Relaxed structures from a DFT study of these cases:
- C6H6 adsorbed on bare TiN(100)
- the reaction C6H6 → C6H5* + H* (by C-H scission, with the H going to the surface's N) on bare TiN(100)
- the reaction C6H6 → C6H5* + H* (by C-H scission, on the surface's metal atoms) on bare TiN(100)

They can include metastable forms and reference structures, such as a clean host or a free molecule. Learned potentials proposed many of the starting structures, and made any amorphous part.

A slab (C6H6N52Ti52), relaxed in r2SCAN+rVV10 with the first 52 atoms held:
116
Lattice="10.77 0 0 0 10.77 0 0 0 25" pbc="T T F"
N 0 0 6
Ti 2.071 0.414 6
N 4.142 0.828 6
Ti 6.214 1.243 6
N 8.285 1.657 6
Ti 10.356 2.071 6
N 1.657 2.485 6
Ti 3.728 2.9 6
N 5.799 3.314 6
Ti 7.87 3.728 6
N 9.942 4.142 6
Ti 1.243 4.557 6
N 3.314 4.971 6
Ti 5.385 5.385 6
N 7.456 5.799 6
Ti 9.527 6.214 6
N 0.828 6.628 6
Ti 2.9 7.042 6
N 4.971 7.456 6
Ti 7.042 7.87 6
N 9.113 8.285 6
Ti 0.414 8.699 6
N 2.485 9.113 6
Ti 4.557 9.527 6
N 6.628 9.942 6
Ti 8.699 10.356 6
Ti 0 0 8.112
N 2.071 0.414 8.112
Ti 4.142 0.828 8.112
N 6.214 1.243 8.112
Ti 8.285 1.657 8.112
N 10.356 2.071 8.112
Ti 1.657 2.485 8.112
N 3.728 2.9 8.112
Ti 5.799 3.314 8.112
N 7.87 3.728 8.112
Ti 9.942 4.142 8.112
N 1.243 4.557 8.112
Ti 3.314 4.971 8.112
N 5.385 5.385 8.112
Ti 7.456 5.799 8.112
N 9.527 6.214 8.112
Ti 0.828 6.628 8.112
N 2.9 7.042 8.112
Ti 4.971 7.456 8.112
N 7.042 7.87 8.112
Ti 9.113 8.285 8.112
N 0.414 8.699 8.112
Ti 2.485 9.113 8.112
N 4.557 9.527 8.112
Ti 6.628 9.942 8.112
N 8.699 10.356 8.112
Ti 2.073 0.414 10.226
N 4.143 0.828 10.243
Ti 6.215 1.239 10.231
N 8.284 1.657 10.243
Ti 10.355 2.069 10.228
N 1.657 2.485 10.241
Ti 3.729 2.902 10.227
N 5.8 3.314 10.243
Ti 7.869 3.731 10.23
N 9.941 4.142 10.243
Ti 1.242 4.558 10.226
N 3.315 4.972 10.243
Ti 5.387 5.389 10.235
N 7.457 5.798 10.241
Ti 9.523 6.216 10.234
N 0.828 6.628 10.243
Ti 2.903 7.043 10.23
N 4.97 7.456 10.24
Ti 7.042 7.871 10.216
N 9.114 8.285 10.24
Ti 0.412 8.697 10.23
N 2.486 9.113 10.243
Ti 4.562 9.525 10.235
N 6.628 9.942 10.24
Ti 8.697 10.352 10.235
N 0 10.768 10.243
Ti 4.145 0.828 12.238
Ti 8.283 1.658 12.238
Ti 1.657 2.484 12.237
Ti 5.801 3.314 12.239
Ti 9.94 4.143 12.237
Ti 3.313 4.974 12.238
Ti 7.455 5.809 12.247
Ti 0.828 6.631 12.238
Ti 4.981 7.458 12.248
Ti 9.104 8.281 12.248
Ti 2.486 9.112 12.238
Ti 6.63 9.931 12.249
Ti 0 10.766 12.238
N 7.042 7.87 12.322
N 2.071 0.415 12.393
N 6.213 1.246 12.4
N 10.357 2.072 12.394
N 3.728 2.9 12.394
N 7.872 3.725 12.399
N 1.243 4.555 12.393
N 5.383 5.381 12.388
N 9.531 6.211 12.389
N 2.898 7.041 12.4
N 0.417 8.7 12.4
N 4.553 9.53 12.387
N 8.701 10.36 12.386
H 8.02 5.621 15.308
H 5.559 5.912 15.306
C 7.59 6.618 15.289
C 6.206 6.782 15.296
H 9.502 7.608 15.3
C 8.424 7.736 15.286
C 5.655 8.061 15.288
H 4.578 8.19 15.303
C 7.873 9.016 15.286
C 6.489 9.18 15.281
H 8.521 9.885 15.288
H 6.059 10.177 15.294

A slab (C6H6N52Ti52), relaxed in r2SCAN+rVV10 with the first 52 atoms held:
116
Lattice="10.77 0 0 0 10.77 0 0 0 25" pbc="T T F"
N 0 0 6
Ti 2.071 0.414 6
N 4.142 0.828 6
Ti 6.214 1.243 6
N 8.285 1.657 6
Ti 10.356 2.071 6
N 1.657 2.485 6
Ti 3.728 2.9 6
N 5.799 3.314 6
Ti 7.87 3.728 6
N 9.942 4.142 6
Ti 1.243 4.557 6
N 3.314 4.971 6
Ti 5.385 5.385 6
N 7.456 5.799 6
Ti 9.527 6.214 6
N 0.828 6.628 6
Ti 2.9 7.042 6
N 4.971 7.456 6
Ti 7.042 7.87 6
N 9.113 8.285 6
Ti 0.414 8.699 6
N 2.485 9.113 6
Ti 4.557 9.527 6
N 6.628 9.942 6
Ti 8.699 10.356 6
Ti 0 0 8.112
N 2.071 0.414 8.112
Ti 4.142 0.828 8.112
N 6.214 1.243 8.112
Ti 8.285 1.657 8.112
N 10.356 2.071 8.112
Ti 1.657 2.485 8.112
N 3.728 2.9 8.112
Ti 5.799 3.314 8.112
N 7.87 3.728 8.112
Ti 9.942 4.142 8.112
N 1.243 4.557 8.112
Ti 3.314 4.971 8.112
N 5.385 5.385 8.112
Ti 7.456 5.799 8.112
N 9.527 6.214 8.112
Ti 0.828 6.628 8.112
N 2.9 7.042 8.112
Ti 4.971 7.456 8.112
N 7.042 7.87 8.112
Ti 9.113 8.285 8.112
N 0.414 8.699 8.112
Ti 2.485 9.113 8.112
N 4.557 9.527 8.112
Ti 6.628 9.942 8.112
N 8.699 10.356 8.112
Ti 2.069 0.415 10.226
N 4.142 0.829 10.243
Ti 6.216 1.247 10.235
N 8.284 1.658 10.242
Ti 10.35 2.074 10.236
N 1.656 2.485 10.243
Ti 3.73 2.902 10.231
N 5.797 3.313 10.241
Ti 7.87 3.727 10.218
N 9.942 4.141 10.24
Ti 1.241 4.554 10.229
N 3.315 4.97 10.243
Ti 5.389 5.382 10.235
N 7.457 5.801 10.242
Ti 9.526 6.208 10.233
N 0.829 6.626 10.242
Ti 2.903 7.04 10.226
N 4.972 7.456 10.242
Ti 7.043 7.868 10.229
N 9.113 8.285 10.243
Ti 0.413 8.696 10.225
N 2.485 9.113 10.242
Ti 4.558 9.528 10.226
N 6.628 9.941 10.243
Ti 8.697 10.361 10.23
N 10.768 10.769 10.242
Ti 4.143 0.828 12.236
Ti 1.656 2.486 12.238
Ti 5.807 3.316 12.247
Ti 9.933 4.142 12.247
Ti 3.312 4.971 12.238
Ti 7.459 5.79 12.247
Ti 0.829 6.628 12.237
Ti 4.972 7.456 12.237
Ti 9.111 8.282 12.238
Ti 2.486 9.113 12.237
Ti 6.631 9.942 12.238
Ti 10.768 10.766 12.236
Ti 8.283 1.669 12.251
N 7.871 3.728 12.324
N 2.071 0.413 12.394
N 6.21 1.239 12.386
N 10.36 2.068 12.386
N 3.726 2.898 12.4
N 1.245 4.557 12.399
N 5.382 5.388 12.388
N 9.529 6.217 12.388
N 2.9 7.042 12.394
N 7.042 7.872 12.398
N 0.416 8.699 12.394
N 4.556 9.527 12.394
N 8.7 10.353 12.399
H 8.724 1.347 15.288
H 6.284 1.781 15.29
C 8.353 2.367 15.279
C 6.98 2.612 15.29
H 10.319 3.244 15.297
C 9.251 3.436 15.289
C 6.505 3.921 15.299
H 5.438 4.113 15.317
C 8.776 4.745 15.306
C 7.404 4.989 15.305
H 9.473 5.576 15.318
H 7.033 6.009 15.333

A slab (C6H6N52Ti52), relaxed in r2SCAN+rVV10 with the first 52 atoms held:
116
Lattice="10.77 0 0 0 10.77 0 0 0 25" pbc="T T F"
N 0 0 6
Ti 2.071 0.414 6
N 4.142 0.828 6
Ti 6.214 1.243 6
N 8.285 1.657 6
Ti 10.356 2.071 6
N 1.657 2.485 6
Ti 3.728 2.9 6
N 5.799 3.314 6
Ti 7.87 3.728 6
N 9.942 4.142 6
Ti 1.243 4.557 6
N 3.314 4.971 6
Ti 5.385 5.385 6
N 7.456 5.799 6
Ti 9.527 6.214 6
N 0.828 6.628 6
Ti 2.9 7.042 6
N 4.971 7.456 6
Ti 7.042 7.87 6
N 9.113 8.285 6
Ti 0.414 8.699 6
N 2.485 9.113 6
Ti 4.557 9.527 6
N 6.628 9.942 6
Ti 8.699 10.356 6
Ti 0 0 8.112
N 2.071 0.414 8.112
Ti 4.142 0.828 8.112
N 6.214 1.243 8.112
Ti 8.285 1.657 8.112
N 10.356 2.071 8.112
Ti 1.657 2.485 8.112
N 3.728 2.9 8.112
Ti 5.799 3.314 8.112
N 7.87 3.728 8.112
Ti 9.942 4.142 8.112
N 1.243 4.557 8.112
Ti 3.314 4.971 8.112
N 5.385 5.385 8.112
Ti 7.456 5.799 8.112
N 9.527 6.214 8.112
Ti 0.828 6.628 8.112
N 2.9 7.042 8.112
Ti 4.971 7.456 8.112
N 7.042 7.87 8.112
Ti 9.113 8.285 8.112
N 0.414 8.699 8.112
Ti 2.485 9.113 8.112
N 4.557 9.527 8.112
Ti 6.628 9.942 8.112
N 8.699 10.356 8.112
N 0.001 0.001 10.244
Ti 2.065 0.433 10.225
N 4.139 0.831 10.243
Ti 6.209 1.247 10.227
N 8.29 1.662 10.244
Ti 10.379 2.094 10.239
N 1.656 2.488 10.249
Ti 3.698 2.911 10.238
N 5.795 3.315 10.243
Ti 7.882 3.733 10.233
Ti 1.243 4.557 10.214
Ti 5.374 5.38 10.233
N 7.461 5.799 10.243
Ti 9.558 6.202 10.238
N 0.83 6.625 10.249
Ti 2.876 7.019 10.239
N 4.966 7.451 10.244
Ti 7.046 7.867 10.227
N 9.117 8.282 10.244
Ti 0.421 8.68 10.225
N 2.484 9.112 10.244
Ti 4.554 9.523 10.226
N 6.628 9.942 10.239
Ti 8.702 10.36 10.226
N 9.943 4.143 10.253
N 3.312 4.97 10.253
Ti 0 0.009 12.235
Ti 4.14 0.829 12.236
Ti 8.279 1.659 12.234
Ti 5.803 3.317 12.235
N 1.243 4.557 12.215
Ti 7.453 5.796 12.235
Ti 4.976 7.455 12.234
Ti 9.116 8.284 12.236
Ti 2.485 9.104 12.235
Ti 6.628 9.942 12.234
Ti 9.953 4.144 12.327
Ti 3.303 4.969 12.327
N 2.071 0.415 12.39
N 6.213 1.241 12.39
N 10.346 2.049 12.359
Ti 1.657 2.492 12.44
N 3.746 2.883 12.357
N 7.873 3.728 12.401
N 5.383 5.385 12.401
N 9.509 6.231 12.357
Ti 0.829 6.621 12.44
N 2.909 7.065 12.359
N 7.042 7.872 12.39
N 0.414 8.698 12.39
N 4.558 9.528 12.389
N 8.698 10.356 12.389
C 1.532 3.107 14.6
C 0.952 6.006 14.6
C 0.178 3.648 14.821
C 2.575 4.127 14.82
C 10.68 4.986 14.82
C 2.307 5.465 14.821
H 1.719 2.172 15.137
H 10.153 2.953 15.078
H 3.576 3.791 15.077
H 9.679 5.321 15.077
H 3.102 6.16 15.078
H 0.765 6.941 15.137

A slab (C6H6N52Ti52), relaxed in r2SCAN+rVV10 with the first 52 atoms held:
116
Lattice="10.77 0 0 0 10.77 0 0 0 25" pbc="T T F"
N 0 0 6
Ti 2.071 0.414 6
N 4.142 0.828 6
Ti 6.214 1.243 6
N 8.285 1.657 6
Ti 10.356 2.071 6
N 1.657 2.485 6
Ti 3.728 2.9 6
N 5.799 3.314 6
Ti 7.87 3.728 6
N 9.942 4.142 6
Ti 1.243 4.557 6
N 3.314 4.971 6
Ti 5.385 5.385 6
N 7.456 5.799 6
Ti 9.527 6.214 6
N 0.828 6.628 6
Ti 2.9 7.042 6
N 4.971 7.456 6
Ti 7.042 7.87 6
N 9.113 8.285 6
Ti 0.414 8.699 6
N 2.485 9.113 6
Ti 4.557 9.527 6
N 6.628 9.942 6
Ti 8.699 10.356 6
Ti 0 0 8.112
N 2.071 0.414 8.112
Ti 4.142 0.828 8.112
N 6.214 1.243 8.112
Ti 8.285 1.657 8.112
N 10.356 2.071 8.112
Ti 1.657 2.485 8.112
N 3.728 2.9 8.112
Ti 5.799 3.314 8.112
N 7.87 3.728 8.112
Ti 9.942 4.142 8.112
N 1.243 4.557 8.112
Ti 3.314 4.971 8.112
N 5.385 5.385 8.112
Ti 7.456 5.799 8.112
N 9.527 6.214 8.112
Ti 0.828 6.628 8.112
N 2.9 7.042 8.112
Ti 4.971 7.456 8.112
N 7.042 7.87 8.112
Ti 9.113 8.285 8.112
N 0.414 8.699 8.112
Ti 2.485 9.113 8.112
N 4.557 9.527 8.112
Ti 6.628 9.942 8.112
N 8.699 10.356 8.112
N 0 0.002 10.243
Ti 2.073 0.418 10.235
N 4.142 0.828 10.241
Ti 6.21 1.245 10.234
N 8.284 1.657 10.243
Ti 10.359 2.073 10.23
N 1.656 2.486 10.24
Ti 3.728 2.9 10.216
N 5.8 3.314 10.24
Ti 7.868 3.727 10.229
N 9.942 4.142 10.243
Ti 1.246 4.554 10.235
N 3.314 4.972 10.241
Ti 5.382 5.381 10.235
N 7.456 5.798 10.243
Ti 9.53 6.212 10.227
N 0.83 6.627 10.243
Ti 2.901 7.039 10.23
N 4.97 7.456 10.243
Ti 7.041 7.869 10.227
N 9.113 8.285 10.242
Ti 0.415 8.701 10.227
N 2.486 9.113 10.243
Ti 4.555 9.53 10.229
N 6.626 9.942 10.242
Ti 8.697 10.356 10.227
Ti -0.001 0.003 12.237
Ti 4.142 0.838 12.247
Ti 8.284 1.658 12.238
Ti 1.668 2.487 12.248
Ti 5.79 3.312 12.247
Ti 9.942 4.14 12.238
Ti 7.457 5.798 12.237
Ti 0.831 6.628 12.238
Ti 4.968 7.455 12.239
Ti 9.113 8.285 12.237
Ti 2.487 9.115 12.238
Ti 6.625 9.941 12.237
N 3.728 2.9 12.322
Ti 3.316 4.959 12.25
N 2.069 0.41 12.388
N 6.217 1.239 12.388
N 10.354 2.07 12.401
N 7.872 3.729 12.4
N 1.239 4.56 12.386
N 5.388 5.39 12.386
N 9.528 6.214 12.394
N 2.899 7.045 12.399
N 7.043 7.87 12.394
N 0.413 8.699 12.394
N 4.557 9.525 12.398
N 8.698 10.356 12.395
H 4.246 0.535 15.302
H 1.881 1.274 15.307
C 4.008 1.595 15.286
C 2.676 2.011 15.295
H 6.068 2.212 15.297
C 5.034 2.539 15.29
C 2.371 3.369 15.294
H 1.337 3.695 15.306
C 4.728 3.899 15.291
C 3.397 4.315 15.287
H 5.524 4.635 15.298
H 3.16 5.375 15.309

A slab (C6H6N52Ti52), relaxed in r2SCAN+rVV10 with the first 52 atoms held:
116
Lattice="10.77 0 0 0 10.77 0 0 0 25" pbc="T T F"
N 0 0 6
Ti 2.071 0.414 6
N 4.142 0.828 6
Ti 6.214 1.243 6
N 8.285 1.657 6
Ti 10.356 2.071 6
N 1.657 2.485 6
Ti 3.728 2.9 6
N 5.799 3.314 6
Ti 7.87 3.728 6
N 9.942 4.142 6
Ti 1.243 4.557 6
N 3.314 4.971 6
Ti 5.385 5.385 6
N 7.456 5.799 6
Ti 9.527 6.214 6
N 0.828 6.628 6
Ti 2.9 7.042 6
N 4.971 7.456 6
Ti 7.042 7.87 6
N 9.113 8.285 6
Ti 0.414 8.699 6
N 2.485 9.113 6
Ti 4.557 9.527 6
N 6.628 9.942 6
Ti 8.699 10.356 6
Ti 0 0 8.112
N 2.071 0.414 8.112
Ti 4.142 0.828 8.112
N 6.214 1.243 8.112
Ti 8.285 1.657 8.112
N 10.356 2.071 8.112
Ti 1.657 2.485 8.112
N 3.728 2.9 8.112
Ti 5.799 3.314 8.112
N 7.87 3.728 8.112
Ti 9.942 4.142 8.112
N 1.243 4.557 8.112
Ti 3.314 4.971 8.112
N 5.385 5.385 8.112
Ti 7.456 5.799 8.112
N 9.527 6.214 8.112
Ti 0.828 6.628 8.112
N 2.9 7.042 8.112
Ti 4.971 7.456 8.112
N 7.042 7.87 8.112
Ti 9.113 8.285 8.112
N 0.414 8.699 8.112
Ti 2.485 9.113 8.112
N 4.557 9.527 8.112
Ti 6.628 9.942 8.112
N 8.699 10.356 8.112
Ti 2.073 0.413 10.226
N 4.143 0.828 10.243
Ti 6.215 1.24 10.229
N 8.284 1.657 10.243
Ti 10.354 2.069 10.226
N 1.657 2.485 10.241
Ti 3.729 2.902 10.226
N 5.8 3.315 10.243
Ti 7.869 3.732 10.23
N 9.94 4.143 10.243
Ti 1.241 4.558 10.226
N 3.314 4.972 10.242
Ti 5.388 5.39 10.235
N 7.456 5.798 10.24
Ti 9.522 6.216 10.235
N 0.828 6.628 10.243
Ti 2.902 7.043 10.23
N 4.97 7.456 10.241
Ti 7.042 7.87 10.217
N 9.114 8.284 10.241
Ti 0.411 8.698 10.23
N 2.486 9.113 10.243
Ti 4.561 9.525 10.234
N 6.627 9.943 10.241
Ti 8.697 10.351 10.235
N 0 10.769 10.243
Ti 4.144 0.829 12.237
Ti 8.283 1.656 12.238
Ti 1.657 2.485 12.236
Ti 5.801 3.314 12.238
Ti 9.94 4.141 12.237
Ti 3.313 4.972 12.237
Ti 7.454 5.811 12.25
Ti 0.828 6.629 12.237
Ti 4.979 7.458 12.248
Ti 9.103 8.283 12.249
Ti 2.486 9.112 12.238
Ti 6.629 9.932 12.247
Ti 0.001 10.768 12.237
N 7.042 7.871 12.321
N 2.071 0.415 12.394
N 6.212 1.245 12.399
N 10.356 2.071 12.394
N 3.727 2.9 12.394
N 7.871 3.725 12.4
N 1.243 4.556 12.394
N 5.382 5.381 12.386
N 9.532 6.21 12.386
N 2.897 7.041 12.4
N 0.417 8.7 12.4
N 4.553 9.53 12.388
N 8.701 10.36 12.388
H 7.968 5.517 15.286
H 5.518 5.889 15.285
C 7.571 6.528 15.274
C 6.193 6.737 15.284
H 9.514 7.455 15.297
C 8.442 7.619 15.284
C 5.684 8.034 15.29
H 4.612 8.198 15.306
C 7.933 8.916 15.298
C 6.555 9.124 15.294
H 8.608 9.764 15.31
H 6.158 10.135 15.318

A slab (C6H6N52Ti52), relaxed in r2SCAN+rVV10 with the first 52 atoms held:
116
Lattice="10.77 0 0 0 10.77 0 0 0 25" pbc="T T F"
N 0 0 6
Ti 2.071 0.414 6
N 4.142 0.828 6
Ti 6.214 1.243 6
N 8.285 1.657 6
Ti 10.356 2.071 6
N 1.657 2.485 6
Ti 3.728 2.9 6
N 5.799 3.314 6
Ti 7.87 3.728 6
N 9.942 4.142 6
Ti 1.243 4.557 6
N 3.314 4.971 6
Ti 5.385 5.385 6
N 7.456 5.799 6
Ti 9.527 6.214 6
N 0.828 6.628 6
Ti 2.9 7.042 6
N 4.971 7.456 6
Ti 7.042 7.87 6
N 9.113 8.285 6
Ti 0.414 8.699 6
N 2.485 9.113 6
Ti 4.557 9.527 6
N 6.628 9.942 6
Ti 8.699 10.356 6
Ti 0 0 8.112
N 2.071 0.414 8.112
Ti 4.142 0.828 8.112
N 6.214 1.243 8.112
Ti 8.285 1.657 8.112
N 10.356 2.071 8.112
Ti 1.657 2.485 8.112
N 3.728 2.9 8.112
Ti 5.799 3.314 8.112
N 7.87 3.728 8.112
Ti 9.942 4.142 8.112
N 1.243 4.557 8.112
Ti 3.314 4.971 8.112
N 5.385 5.385 8.112
Ti 7.456 5.799 8.112
N 9.527 6.214 8.112
Ti 0.828 6.628 8.112
N 2.9 7.042 8.112
Ti 4.971 7.456 8.112
N 7.042 7.87 8.112
Ti 9.113 8.285 8.112
N 0.414 8.699 8.112
Ti 2.485 9.113 8.112
N 4.557 9.527 8.112
Ti 6.628 9.942 8.112
N 8.699 10.356 8.112
Ti 2.069 0.405 10.223
N 4.142 0.827 10.241
Ti 6.215 1.244 10.231
N 8.287 1.655 10.243
Ti 10.356 2.068 10.231
N 1.654 2.488 10.243
Ti 3.725 2.902 10.233
N 5.799 3.317 10.242
Ti 7.87 3.74 10.228
N 9.94 4.149 10.248
Ti 1.239 4.584 10.225
N 3.312 4.972 10.243
Ti 5.378 5.387 10.235
N 7.462 5.803 10.249
Ti 9.549 6.247 10.236
Ti 2.865 7.034 10.224
N 4.971 7.456 10.243
Ti 7.079 7.875 10.226
N 9.115 8.285 10.239
Ti 0.39 8.669 10.234
N 2.48 9.109 10.247
Ti 4.562 9.525 10.227
N 6.631 9.94 10.244
Ti 8.707 10.328 10.23
N 0.001 10.762 10.248
N 0.826 6.627 10.255
Ti 10.768 0 12.245
Ti 4.141 0.827 12.238
Ti 8.286 1.666 12.235
Ti 1.656 2.475 12.235
Ti 5.798 3.317 12.24
Ti 9.948 4.143 12.245
Ti 7.453 5.801 12.244
Ti 4.975 7.459 12.228
Ti 2.49 9.114 12.24
Ti 6.628 9.942 12.242
N 1.242 4.526 12.302
Ti 3.306 4.97 12.261
N 2.908 7.053 12.331
N 2.072 0.412 12.385
N 6.215 1.245 12.389
N 10.356 2.072 12.39
N 3.726 2.896 12.389
N 7.869 3.731 12.387
N 5.384 5.39 12.391
N 9.527 6.208 12.365
N 7.028 7.869 12.354
N 0.422 8.702 12.375
N 4.558 9.527 12.388
N 8.696 10.372 12.356
Ti 0.836 6.64 12.491
Ti 9.106 8.288 12.462
H 9.018 8.333 14.21
H 3.269 5.947 14.531
C 1.108 6.168 14.591
C 2.35 5.737 15.091
H 9.793 6.289 15.117
C 0.004 5.943 15.43
C 2.492 5.097 16.319
H 3.474 4.785 16.66
C 0.13 5.311 16.667
C 1.373 4.875 17.113
H 10.022 5.162 17.287
H 1.47 4.378 18.071
